Relaxed point defects in Mg2GeO4 (Fd-3m)

Each is one defect in a periodic cell, named by the atoms that it adds and removes. Nearby atoms may have rearranged, and its site needn't be the most stable one. Unless it was free, the lattice is the bulk crystal's, which may come from another functional.

One interstitial Au atom (AuGe12Mg24O48, charge +3), loosely relaxed in r2SCAN:
85
Lattice="8.248 -4.124 4.124 8.248 4.124 -4.124 4.124 8.248 4.124" pbc="T T T"
O 9.827 2.24 -2.091
O 8.216 4.179 -2.086
Mg 10.27 4.261 -2.067
O 10.281 6.265 -2.083
Mg 4.15 2.05 -2.028
Ge 7.215 3.127 -1.04
Ge 11.344 7.243 -1.047
O 12.344 2.069 -0.219
O 14.405 4.063 -0.126
O 12.237 10.388 -0.129
O 2.071 0.018 0.032
Mg 8.223 0.008 0.01
O 8.221 2.062 0.025
O 4.131 2.156 -0.045
O 6.183 4.152 -0.007
O 10.306 4.192 -0.029
Mg 12.314 4.25 0.003
O 8.229 6.187 -0.027
O 12.408 6.256 0.021
Mg 8.281 8.163 0.032
O 10.342 8.255 0.037
O 6.134 -0.024 0.102
Mg 10.218 2.238 0.08
Ge 13.011 9.284 0.944
Ge 13.409 1.024 0.959
Ge 5.181 1.206 1.008
Ge 9.26 5.194 1.026
Mg 4.76 -1.419 2.026
O 8.339 0.036 2.016
O 12.373 0.014 1.994
Mg 8.25 2.055 2.049
O 10.33 2.065 2.032
O 14.411 2.068 1.996
Mg 16.489 2.1 2.043
O 12.375 4.109 1.995
Mg 14.416 4.061 2
Mg 6.223 4.163 2.023
O 14.384 6.08 1.999
Mg 12.355 6.168 2.046
Mg 10.358 0.018 2.054
O 4.059 0.285 2.08
O 6.23 2.153 2.084
O 4.183 4.141 2.079
O 8.259 4.128 2.062
O 16.468 4.159 2.052
O 6.217 6.169 2.091
O 10.296 6.186 2.09
O 16.666 7.734 2.084
O 8.253 8.215 2.115
Mg 10.252 8.235 2.112
O 12.274 8.203 2.109
Au 15.384 9.182 2.058
O 10.342 10.294 2.055
Ge 7.384 -1.014 3.088
Ge 11.393 3.071 3.065
Ge 7.206 7.213 3.143
Ge 15.442 6.819 3.182
Mg 8.426 4.035 4.015
O 14.533 8.197 3.992
Mg 8.252 -4.087 4.108
O 8.33 -2.056 4.149
Mg 10.346 -2.035 4.111
O 10.339 0.012 4.085
Mg 12.386 0.043 4.094
Mg 6.201 2.029 4.095
O 8.237 2.036 4.065
O 12.419 2.059 4.104
Mg 14.445 2.071 4.101
O 10.382 4.111 4.12
O 14.465 4.13 4.078
Mg 10.438 6.12 4.083
O 12.448 6.203 4.077
Mg 18.508 6.192 4.085
O 18.554 8.252 4.056
O 16.542 6.019 4.245
O 6.164 4.248 4.285
O 8.276 6.165 4.283
Ge 9.294 1.017 5.124
Ge 13.436 5.138 5.147
Mg 12.391 2.061 6.129
O 10.586 6.118 6.134
O 10.345 2.025 6.154
Mg 10.437 4.082 6.158
O 12.441 4.091 6.184
O 14.463 6.215 6.15

One interstitial Au atom (AuGe12Mg24O48, charge +1), loosely relaxed in r2SCAN:
85
Lattice="8.248 -4.124 4.124 8.248 4.124 -4.124 4.124 8.248 4.124" pbc="T T T"
O 8.246 4.139 -2.061
O 10.305 6.192 -2.068
O 10.17 2.089 -1.957
Mg 12.433 2.082 -1.974
Mg 10.299 4.143 -2.038
Mg 8.257 6.167 -2.045
Ge 7.219 3.097 -1.026
Ge 11.358 7.213 -1.029
O 6.234 0.043 0.022
Mg 8.258 -0.012 0.025
O 10.323 0.013 -0.01
O 14.438 0.012 -0.009
Mg 16.48 0.036 0.014
O 2.014 0.067 0.003
O 4.124 2.042 -0.023
O 8.24 2.052 0.015
O 12.348 2.056 0.019
Mg 4.135 4.105 -0.015
O 6.186 4.131 0
O 10.305 4.099 0.013
Mg 12.349 4.111 0.009
O 14.406 4.09 -0.003
O 12.311 6.116 0.014
Mg 14.379 6.111 -0.006
O 8.254 6.183 0.016
O 10.333 8.27 -0.002
O 12.295 10.377 -0.01
Mg 10.293 2.074 0.052
O 13.877 8.066 0.052
Ge 5.128 0.999 1.036
Ge 13.414 1.035 1.037
Ge 9.287 5.14 1.043
Ge 13.122 9.345 1.179
O 8.265 8.384 1.937
Mg 12.393 -1.999 2.023
O 8.275 -0.029 2.044
Mg 8.184 1.976 2.014
O 4.105 4.134 2.012
Mg 6.15 4.055 1.985
O 12.426 4.13 2.025
Mg 14.457 4.127 2.046
O 14.438 6.187 2.038
O 6.164 6.305 1.955
O 16.581 8.205 2.029
O 10.327 10.322 2.038
O 4.095 -0.008 2.107
Mg 10.321 -0.012 2.055
O 12.37 0.01 2.066
O 6.162 2.047 2.082
O 10.297 2.069 2.115
O 14.449 2.069 2.061
O 8.292 4.037 2.089
O 16.497 4.072 2.082
O 10.3 6.177 2.086
Mg 12.364 6.182 2.053
Mg 10.253 8.244 2.089
O 12.236 8.212 2.176
Ge 7.151 7.473 2.939
Ge 7.229 -1.03 3.099
Ge 11.46 3.063 3.058
Ge 15.472 7.219 3.072
O 8.256 -2.05 4.142
Mg 10.312 -2.047 4.128
O 10.348 -0.041 4.098
O 8.202 1.844 4.095
O 12.424 2.021 4.116
Mg 14.452 2.066 4.086
Mg 8.767 3.61 4.099
O 14.445 4.133 4.09
Mg 16.515 4.137 4.082
O 10.534 4.16 4.15
Au 7.089 5.257 4.135
Mg 10.387 6.225 4.131
O 12.401 6.208 4.105
O 16.51 6.196 4.098
Mg 18.526 6.202 4.093
O 8.424 6.702 4.058
Ge 13.416 5.165 5.134
Ge 9.314 0.919 5.172
O 10.299 2.073 6.129
Mg 12.368 2.068 6.163
O 12.403 4.134 6.207
Mg 10.391 4.167 6.228
O 10.319 6.185 6.175
O 14.457 6.182 6.184

One interstitial Au atom (AuGe12Mg24O48, charge +2, atomic moments summing to 0.9 μB), relaxed in r2SCAN:
85
Lattice="8.248 -4.124 4.124 8.248 4.124 -4.124 4.124 8.248 4.124" pbc="T T T"
O 9.805 2.249 -2.111
O 8.208 4.199 -2.086
Mg 10.268 4.237 -2.07
O 10.284 6.246 -2.084
Mg 4.152 2.056 -2.032
Ge 11.345 7.238 -1.055
Ge 7.229 3.124 -1.045
O 12.39 2.12 -0.117
O 14.42 4.091 -0.096
O 12.245 10.373 -0.13
O 2.075 0.016 0.02
Mg 8.24 0.005 0.005
O 4.129 2.142 -0.044
O 8.231 2.063 0.026
O 6.188 4.146 -0.007
O 10.309 4.171 -0.029
Mg 12.325 4.229 0.018
O 8.238 6.192 -0.023
O 12.393 6.236 0.015
Mg 8.279 8.178 0.025
O 10.337 8.253 0.023
O 6.157 -0.015 0.072
Mg 10.249 2.196 0.07
Ge 13.076 9.26 0.909
Ge 13.418 1.043 0.986
Ge 5.188 1.184 0.998
Ge 9.269 5.186 1.022
O 10.334 -2.047 2.047
Mg 4.708 -1.474 2.037
O 8.325 0.036 2.025
O 12.38 0.015 2.012
Mg 8.254 2.06 2.048
O 10.328 2.067 2.04
O 14.429 2.082 2.026
Mg 16.491 2.102 2.046
O 4.166 4.131 2.049
O 12.376 4.125 2.02
Mg 14.423 4.081 2.016
Mg 6.213 4.155 2.028
O 14.387 6.1 2.017
Mg 12.361 6.176 2.046
Mg 10.35 0.012 2.058
O 4.073 0.26 2.078
O 6.23 2.135 2.071
O 8.26 4.13 2.056
O 16.476 4.158 2.054
O 6.215 6.18 2.073
O 10.308 6.188 2.074
O 16.679 7.717 2.096
O 8.264 8.232 2.094
Mg 10.27 8.241 2.094
O 12.293 8.205 2.086
Au 15.386 9.186 2.054
O 10.342 10.299 2.054
Ge 7.365 -1.005 3.099
Ge 11.382 3.081 3.073
Ge 7.22 7.221 3.121
Ge 15.432 6.881 3.2
Mg 8.382 4.059 4.026
Mg 8.252 -4.097 4.113
O 8.319 -2.058 4.148
Mg 10.341 -2.04 4.113
O 10.331 0.009 4.088
Mg 12.385 0.038 4.093
O 8.239 2.042 4.064
Mg 6.194 2.05 4.095
O 12.416 2.062 4.102
Mg 14.449 2.069 4.104
O 10.359 4.116 4.124
O 14.463 4.129 4.089
O 6.115 4.179 4.139
Mg 10.42 6.131 4.075
O 12.43 6.195 4.083
Mg 18.512 6.194 4.085
O 14.481 8.167 4.096
O 18.557 8.26 4.075
O 16.535 6.034 4.241
O 8.307 6.198 4.212
Ge 9.293 1.032 5.129
Ge 13.431 5.141 5.152
Mg 12.392 2.059 6.13
O 10.564 6.133 6.14
O 10.366 2.016 6.154
Mg 10.417 4.081 6.166
O 12.427 4.095 6.184
